Relaxed structures: Fm-3m Pt(111) on P3121 AlPO4(0001)

6 cells of Pt(111) on 2 of AlPO4(0001), with [1-21] along [2-1-10]; the film is strained by +1.5% and +1.5% in the plane and −1.8% along its normal. The learned potential PET-MAD placed the film on the substrate, for up to three pairs of terminations. DFT then relaxed up to 6 Å on each side of the interface, with the rest of the substrate held and the rest of the film rigid, and the same atoms of each slab alone.

The interface (Al12O48P12Pt36), relaxed in r2SCAN+rVV10:
108
Lattice="-2.446 4.2365 0 -7.3379 -4.2365 0 0 0 48" pbc="T T F"
O -7.253 0.199 7.08
O -1.966 0.262 7.337
O -3.708 -1.406 8.432
P -7.622 -0.267 8.403
Al -0.705 0.899 8.421
O -8.403 -1.627 8.462
P -2.92 -0.179 8.492
O -6.313 -3.398 9.031
O -3.616 1.078 9.038
O -6.568 -0.412 9.526
O -1.594 -0.312 9.57
Al -6.031 -1.939 10.213
Al -3.649 2.307 10.257
O -4.549 -1.753 11.046
O -2.12 2.515 11.054
O -7.143 -2.448 11.486
O -4.676 1.803 11.559
P -6.07 1.966 12.138
P -1.183 1.973 12.126
O -6.548 0.618 12.66
O -1.656 0.618 12.66
O -8.492 -1.275 13.294
O -3.6 -1.275 13.294
Al -7.527 0 13.963
Al -2.635 0 13.963
O -6.046 -2.962 14.632
O -3.6 1.275 14.632
O -6.548 -0.618 15.266
O -1.656 -0.618 15.266
P -6.019 -1.952 15.777
P -3.573 2.284 15.777
O -4.599 -1.743 16.288
O -2.153 2.494 16.288
O -6.88 -2.48 16.922
O -4.434 1.756 16.922
Al -6.021 1.955 17.591
Al -1.129 1.955 17.591
O -6.642 0.482 18.26
O -1.75 0.481 18.26
O -8.421 -1.125 18.893
O -3.529 -1.125 18.893
P -7.529 0 19.404
P -2.638 0 19.404
O -5.975 -3.111 19.916
O -3.529 1.125 19.916
O -6.642 -0.482 20.549
O -1.75 -0.481 20.549
Al -6.021 -1.955 21.218
Al -3.575 2.282 21.218
O -4.434 -1.756 21.887
O -1.988 2.48 21.887
O -7.045 -2.494 22.521
O -4.599 1.743 22.521
P -8.463 -2.284 23.037
P -6.008 2.016 23.056
O -1.603 0.606 23.566
O -6.54 0.709 23.666
O -3.597 -1.153 24.143
O -8.496 -1.24 24.156
Al -7.7 0.124 24.815
Al -2.621 0.086 24.894
O -6.399 -2.855 25.286
O -3.348 1.579 25.385
O -1.961 -0.637 26.325
O -6.8 -0.521 26.307
P -6.392 -2.067 26.611
P -3.768 2.256 26.702
O -4.914 -2.022 27.032
O -4.818 1.294 27.299
O -7.325 -2.694 27.593
O -2.591 2.47 27.626
Al -6.438 0.855 27.748
Pt -7.288 -2.865 29.704
Pt -2.441 2.779 29.695
Pt -7.28 -0.06 29.771
Pt -4.839 -1.469 29.884
Pt -2.436 -0.082 29.891
Pt -4.851 1.332 29.93
Pt -9.016 -0.059 31.934
Pt -1.624 1.381 32.004
Pt -6.543 -1.499 32.058
Pt -4.054 -0.113 32.142
Pt -6.529 1.297 32.12
Pt -4.053 2.748 32.104
Pt -8.199 -1.455 34.223
Pt -5.74 -2.926 34.26
Pt -3.253 -1.518 34.302
Pt -5.715 -0.115 34.277
Pt -0.834 -0.035 34.257
Pt -3.256 1.338 34.268
Pt -7.36 -2.89 36.463
Pt -4.914 -1.478 36.463
Pt -7.36 -0.066 36.463
Pt -2.468 -0.066 36.463
Pt -4.914 1.346 36.463
Pt -2.468 2.759 36.463
Pt -6.543 -1.478 38.669
Pt -8.989 -0.066 38.669
Pt -4.097 -0.066 38.669
Pt -6.543 1.347 38.669
Pt -1.651 1.347 38.669
Pt -4.097 2.759 38.669
Pt -5.725 -2.892 40.914
Pt -8.171 -1.48 40.914
Pt -3.28 -1.48 40.914
Pt -5.725 -0.068 40.914
Pt -0.834 -0.068 40.914
Pt -3.28 1.344 40.914

The strained slab of Fm-3m Pt(111) alone (Pt36), relaxed in r2SCAN+rVV10:
36
Lattice="-2.446 4.2365 0 -7.3379 -4.2365 0 0 0 25.6" pbc="T T F"
Pt -7.351 -2.933 7.282
Pt -4.905 -1.52 7.282
Pt -7.351 -0.108 7.282
Pt -2.459 -0.108 7.282
Pt -4.905 1.304 7.282
Pt -2.459 2.716 7.282
Pt -6.539 -1.516 9.523
Pt -8.985 -0.104 9.523
Pt -4.093 -0.104 9.523
Pt -6.539 1.308 9.523
Pt -1.647 1.308 9.523
Pt -4.093 2.72 9.523
Pt -5.728 -2.922 11.712
Pt -8.174 -1.51 11.712
Pt -3.282 -1.51 11.712
Pt -5.728 -0.098 11.712
Pt -0.836 -0.098 11.712
Pt -3.282 1.314 11.712
Pt -7.363 -2.914 13.903
Pt -4.917 -1.502 13.903
Pt -7.363 -0.09 13.903
Pt -2.471 -0.09 13.903
Pt -4.917 1.322 13.903
Pt -2.471 2.735 13.903
Pt -6.546 -1.502 16.108
Pt -8.992 -0.09 16.108
Pt -4.1 -0.09 16.108
Pt -6.546 1.323 16.108
Pt -1.655 1.323 16.108
Pt -4.1 2.735 16.108
Pt -5.729 -2.916 18.354
Pt -8.175 -1.504 18.354
Pt -3.283 -1.504 18.354
Pt -5.729 -0.092 18.354
Pt -0.837 -0.092 18.354
Pt -3.283 1.32 18.354
